Relaxed surfaces of Sb2NaCuTa3Ir3SnGe (R3m)

Miller indices refer to the conventional cell with roughly a = 4.3 Å, c = 43.5 Å. A slab's termination, or an adsorbate's site, needn't be the most stable one. Unless it was free, the lattice is the bulk crystal's, which may come from another functional.

A (0001) slab (1 Cu, 1 Ge, 3 Ir, 1 Na, 2 Sb, 1 Sn and 3 Ta atoms), relaxed in r2SCAN with the first 4 atoms held:
12
Lattice="4.319 0 0 -2.1595 3.7404 0 0 0 28.228" pbc="T T F"
Sn 2.16 1.247 11.869
Ta 0 2.494 13.696
Ir 2.16 1.247 14.529
Ge 0 0 15.369
Cu 0 0 7.602
Sb 0 2.494 8.2
Ta 0 0 10.053
Ir 0 2.494 10.937
Ta 2.16 1.247 17.133
Ir 0 0 17.852
Sb 0 2.494 19.04
Na 0 0 20.922

A (11-20) slab (5 Cu, 5 Ge, 15 Ir, 5 Na, 10 Sb, 5 Sn and 15 Ta atoms), relaxed in r2SCAN:
60
Lattice="7.4808 0 0 2.4936 14.4789 0 0 0 23.5381" pbc="T T F"
Na 4.835 1.718 6.833
Sb 2.483 3.85 7.129
Sn 5.139 7.236 7.142
Sb 2.632 14.33 7.254
Ge 7.472 10.664 7.428
Cu 7.637 2.816 7.458
Ir 2.437 6.546 7.545
Ta 7.508 5.533 7.583
Ta 2.439 9.169 7.566
Ta 5.013 12.535 7.619
Ir 7.539 13.189 7.586
Ir 4.908 9.991 7.658
Cu 3.681 2.943 9.415
Sb 3.797 0.104 9.543
Sb 6.167 3.641 9.476
Ta 3.705 5.557 9.498
Na 1.235 1.749 9.563
Ir 6.234 6.359 9.612
Ta 6.217 9.118 9.603
Ta 8.735 12.599 9.637
Ir 3.81 13.314 9.632
Sn 8.683 7.345 9.678
Ir 8.746 9.98 9.673
Ge 3.709 10.827 9.678
Sb 7.489 0.054 11.769
Na 4.922 1.847 11.769
Cu 7.447 2.876 11.769
Sb 2.493 3.689 11.769
Ta 7.446 5.448 11.769
Ir 2.457 6.364 11.769
Sn 4.957 7.293 11.769
Ta 2.511 9.124 11.769
Ir 4.975 9.992 11.769
Ge 7.456 10.829 11.769
Ta 5.026 12.596 11.769
Ir 7.48 13.369 11.769
Ir 6.234 6.359 13.926
Sn 8.683 7.345 13.86
Ta 6.217 9.118 13.935
Ir 8.746 9.98 13.865
Ge 3.709 10.827 13.86
Ta 8.735 12.599 13.902
Ir 3.81 13.314 13.906
Sb 3.797 0.104 13.995
Na 1.235 1.749 13.975
Ta 3.705 5.557 14.04
Cu 3.681 2.943 14.123
Sb 6.167 3.641 14.062
Ir 4.908 9.991 15.88
Ta 5.013 12.535 15.919
Ta 7.508 5.533 15.955
Ir 2.437 6.546 15.993
Ta 2.439 9.169 15.972
Ir 7.539 13.189 15.953
Cu 7.637 2.816 16.08
Ge 7.472 10.664 16.11
Sb 2.632 14.33 16.284
Sb 2.483 3.85 16.409
Sn 5.139 7.236 16.396
Na 4.835 1.718 16.706

A (0001) slab (2 Cu, 2 Ge, 6 Ir, 2 Na, 4 Sb, 2 Sn and 6 Ta atoms), relaxed in r2SCAN with the first 10 atoms held:
24
Lattice="4.319 0 0 0 7.4808 0 0 0 29.3789" pbc="T T F"
Ir 2.16 1.247 12.091
Ir 0 4.987 12.091
Sn 0 0 13.02
Sn 2.16 3.74 13.02
Ta 2.16 1.247 14.847
Ta 0 4.987 14.847
Ir 0 0 15.68
Ir 2.16 3.74 15.68
Ge 0 2.494 16.52
Ge 2.16 6.234 16.52
Na 0 7.403 7.177
Cu 0 2.513 8.732
Cu 2.16 6.206 8.728
Sb 2.16 1.239 9.308
Sb 0 4.984 9.335
Ta 0 2.496 11.193
Ta 2.16 6.234 11.209
Ta 0 0.012 18.28
Ta 2.16 3.729 18.278
Ir 0 2.494 19.008
Ir 2.16 6.236 19.021
Sb 0 5.014 20.089
Sb 2.16 1.218 20.163
Na 0 2.45 21.966

A (1 0 -1 16) slab (5 Cu, 5 Ge, 15 Ir, 5 Na, 10 Sb, 5 Sn and 15 Ta atoms), relaxed in r2SCAN with the first 42 atoms held:
60
Lattice="4.319 0 0 0 24.6494 0 0 0 30.339" pbc="T T F"
Sb 0 6.059 11.844
Ta 0 15.331 11.805
Ir 2.16 16.869 11.809
Sn 0 18.423 11.79
Ta 0 21.514 11.776
Ir 2.16 23.013 11.834
Ta 0 2.92 11.924
Ge 0 24.515 11.887
Ir 2.16 4.352 12.074
Cu 0 13.809 13.902
Ir 0 1.391 14.031
Sb 2.16 9.086 14.041
Sb 2.16 15.285 13.991
Ta 2.16 18.358 14.002
Ir 0 19.896 14.007
Sn 2.16 21.45 13.987
Ta 2.16 24.541 13.974
Ge 2.16 2.893 14.084
Ta 2.16 5.947 14.121
Na 2.16 12.124 14.101
Ir 0 7.379 14.271
Cu 2.16 16.837 16.099
Ta 0 2.919 16.171
Ir 2.16 4.418 16.228
Sb 0 12.113 16.238
Sb 0 18.312 16.188
Ta 0 21.385 16.2
Ir 2.16 22.923 16.204
Sn 0 24.477 16.184
Ge 0 5.92 16.281
Ta 0 8.974 16.318
Na 0 15.151 16.298
Ir 2.16 10.406 16.468
Cu 0 19.864 18.296
Ir 0 1.3 18.401
Sn 2.16 2.855 18.381
Ta 2.16 5.946 18.368
Ir 0 7.445 18.425
Sb 2.16 21.339 18.385
Ta 2.16 24.412 18.397
Ge 2.16 8.947 18.478
Na 2.16 18.179 18.495
Sb 0 24.466 7.533
Ta 0 21.494 7.666
Ir 2.16 22.852 7.776
Ta 2.16 18.501 9.737
Ir 0 19.968 9.664
Ge 2.16 21.409 9.738
Ta 2.16 24.533 9.736
Ir 0 1.318 9.843
Sb 2.16 2.944 9.758
Cu 2.16 22.923 20.412
Ir 2.16 4.366 20.505
Ta 0 2.883 20.583
Sn 0 5.902 20.558
Sb 0 24.303 20.626
Na 0 20.967 21.016
Cu 0 1.398 22.567
Sb 2.16 2.756 22.72
Na 2.16 24.115 23.069

A (10-17) slab (4 Cu, 4 Ge, 12 Ir, 4 Na, 8 Sb, 4 Sn and 12 Ta atoms), relaxed in r2SCAN with the first 18 atoms held:
48
Lattice="4.319 0 0 -2.1595 16.9059 0 0 0 28.0313" pbc="T T F"
Sb 0 11.12 11.804
Ir 0 5.969 11.998
Ta 0 0.837 12.18
Ge 2.16 7.331 12.632
Ir 2.16 2.251 12.783
Na 0 13.895 13.043
Sn 0 3.69 13.371
Cu 2.16 15.524 13.517
Ta 2.16 10.13 13.857
Sb 0 16.848 14.174
Ta 0 6.542 14.564
Ir 0 11.39 14.553
Sb 2.16 13.051 15.007
Ir 2.16 7.9 15.201
Ta 2.16 2.768 15.383
Ge 0 9.262 15.836
Ir 0 4.182 15.986
Na 2.16 15.826 16.247
Ta 2.16 6.162 7.605
Ir 0 7.384 8.216
Ta 0 2.631 8.315
Sb 2.16 8.969 8.577
Ir 2.16 3.999 8.857
Na 2.16 11.981 9.238
Ta 0 15.852 9.222
Ir 0 0.321 9.527
Ge 0 5.297 9.478
Sn 2.16 1.725 10.187
Cu 0 13.514 10.353
Ta 0 8.204 10.686
Sb 2.16 14.856 10.953
Ir 2.16 9.47 11.331
Ta 2.16 4.601 11.417
Sn 2.16 5.616 16.574
Cu 2.16 0.568 16.777
Ta 0 12.097 17.047
Sb 0 1.866 17.413
Ir 2.16 13.369 17.662
Ta 2.16 8.444 17.803
Sb 0 14.913 18.174
Ir 0 9.844 18.28
Ta 0 4.805 18.635
Ge 2.16 11.122 18.621
Ir 2.16 6.193 19.135
Na 2.16 0.642 19.76
Sn 0 7.62 19.763
Cu 0 2.693 19.888
Sb 2.16 3.876 20.596
